Relaxed crystal structures

Rb3GdF6 (P21/c), relaxed in PBE:
{"group": "P2_1/n", "cell": {"a": 6.711, "b": 6.951, "c": 9.569, "beta": 90.51}, "sites": [["Gd", "2a", 0, 0, 0], ["Rb", "2d", 0, 0, 0.5], ["Rb", "4e", 0.5158, 0.952, 0.245], ["F", "4e", 0.1111, 0.0576, 0.2175], ["F", "4e", 0.7312, 0.1768, 0.048], ["F", "4e", 0.1685, 0.2605, 0.9282]]}

Rb2LiGdBr6 (Fm-3m), relaxed in PBE:
{"group": "Fm-3m", "cell": {"a": 11.141}, "sites": [["Gd", "4a", 0, 0, 0], ["Li", "4b", 0.5, 0.5, 0.5], ["Rb", "8c", 0.25, 0.25, 0.25], ["Br", "24e", 0.253, 0, 0]]}

Rb3GdI6 (P21/c), relaxed in PBE:
{"group": "P2_1/n", "cell": {"a": 8.687, "b": 9.302, "c": 12.661, "beta": 89.02}, "sites": [["Gd", "2a", 0, 0, 0], ["Rb", "2d", 0, 0, 0.5], ["Rb", "4e", 0.5338, 0.9121, 0.2542], ["I", "4e", 0.1269, 0.0406, 0.2238], ["I", "4e", 0.7125, 0.1733, 0.0641], ["I", "4e", 0.1617, 0.2816, 0.9317]]}

Rb3GdI6 (R3), relaxed in PBE:
{"group": "R3", "cell": {"a": 8.995, "c": 23.127}, "sites": [["Gd", "3a", 0, 0, 0], ["Rb", "3a", 0, 0, 0.2074], ["Rb", "3a", 0, 0, 0.4927], ["Rb", "3a", 0, 0, 0.6985], ["I", "9b", 0.257, 0.2863, 0.0809], ["I", "9b", 0.7413, 0.6929, 0.9265]]}

Cs2RbGdI6 (R3), relaxed in PBE:
{"group": "R3", "cell": {"a": 9.284, "c": 23.187}, "sites": [["Gd", "3a", 0, 0, 0], ["Rb", "3a", 0, 0, 0.2078], ["Cs", "3a", 0, 0, 0.4944], ["Cs", "3a", 0, 0, 0.7044], ["I", "9b", 0.2458, 0.2771, 0.0815], ["I", "9b", 0.7403, 0.705, 0.9278]]}

Cs2RbGdI6 (P31c), relaxed in PBE:
{"group": "P31c", "cell": {"a": 9.364, "c": 15.933}, "sites": [["Gd", "2b", "1/3", "2/3", 0.25], ["Cs", "2a", 0, 0, 0.268], ["Cs", "2b", "1/3", "2/3", 0.5574], ["Rb", "2b", "1/3", "2/3", 0.9598], ["I", "6c", 0.5909, 0.6488, 0.3637], ["I", "6c", 0.0846, 0.6992, 0.1361]]}

Cs2RbGdI6 (R3), relaxed in PBE:
{"group": "R3", "cell": {"a": 9.511, "c": 22.011}, "sites": [["Gd", "3a", 0, 0, 0], ["Cs", "3a", 0, 0, 0.2223], ["Cs", "3a", 0, 0, 0.497], ["Rb", "3a", 0, 0, 0.7863], ["I", "9b", 0.2538, 0.2757, 0.0804], ["I", "9b", 0.759, 0.7211, 0.9178]]}

Rb2LiGdCl6 (Fm-3m), relaxed in PBE:
{"group": "Fm-3m", "cell": {"a": 10.524}, "sites": [["Gd", "4a", 0, 0, 0], ["Li", "4b", 0.5, 0.5, 0.5], ["Rb", "8c", 0.25, 0.25, 0.25], ["Cl", "24e", 0.2532, 0, 0]]}
